Relaxed crystal structures

CdZnP4 (P41), relaxed in r2SCAN:
{"group": "P4_1", "cell": {"a": 5.185, "c": 19.09}, "sites": [["Zn", "4a", 0.8277, 0.8698, 0.05], ["Cd", "4a", 0.3644, 0.3679, 0.9517], ["P", "4a", 0.1561, 0.199, 0.0615], ["P", "4a", 0.7107, 0.7171, 0.9368], ["P", "4a", -0.0074, 0.5275, 0.1222], ["P", "4a", 0.0091, 0.5386, 0.87]]}

Na3BeZn2P3 (Cmcm), relaxed in r2SCAN:
{"group": "Cmcm", "cell": {"a": 11.677, "b": 6.738, "c": 8.635}, "sites": [["Na", "4a", 0, 0, 0], ["Na", "8e", 0.3371, 0, 0], ["Be", "4c", 0, 0.6662, 0.25], ["Zn", "8g", 0.3332, 0.6662, 0.25], ["P", "4c", 0, 0.3517, 0.25], ["P", "8g", 0.1572, 0.8234, 0.25]]}

BeZnP4 (P41), relaxed in r2SCAN:
{"group": "P4_1", "cell": {"a": 4.931, "c": 17.763}, "sites": [["Be", "4a", 0.8307, 0.8608, 0.05], ["Zn", "4a", 0.3549, 0.3592, 0.9467], ["P", "4a", 0.1507, 0.1825, 0.0543], ["P", "4a", 0.6947, 0.6994, 0.9421], ["P", "4a", 0.9846, 0.5293, 0.1203], ["P", "4a", 0.0065, 0.5171, 0.8685]]}

Na3Be2ZnP3 (Cmcm), relaxed in r2SCAN:
{"group": "Cmcm", "cell": {"a": 11.348, "b": 6.55, "c": 8.683}, "sites": [["Na", "4a", 0, 0, 0], ["Na", "8e", 0.3315, 0, 0], ["Zn", "4c", 0, 0.6665, 0.25], ["Be", "8g", 0.3333, 0.6664, 0.25], ["P", "4c", 0, 0.3139, 0.25], ["P", "8g", 0.1762, 0.8427, 0.25]]}

K3Na3Be4Zn2P6 (C2/m), relaxed in r2SCAN:
{"group": "C2/m", "cell": {"a": 6.605, "b": 11.439, "c": 9.458, "beta": 89.99}, "sites": [["Na", "2a", 0, 0, 0], ["Na", "4g", 0, 0.3309, 0], ["K", "2c", 0, 0, 0.5], ["K", "4h", 0, 0.3345, 0.5], ["Zn", "4i", 0.6667, 0, 0.2246], ["Be", "8j", 0.6666, 0.3333, 0.2265], ["P", "4i", 0.3143, 0, 0.2274], ["P", "8j", 0.8428, 0.1762, 0.2301]]}

Na3Be2ZnP3 (P-62m), relaxed in r2SCAN:
{"group": "P-62m", "cell": {"a": 6.528, "c": 4.471}, "sites": [["Zn", "1a", 0, 0, 0], ["Be", "2c", "1/3", "2/3", 0], ["P", "3f", 0.3525, 0, 0], ["Na", "3g", 0.6624, 0, 0.5]]}
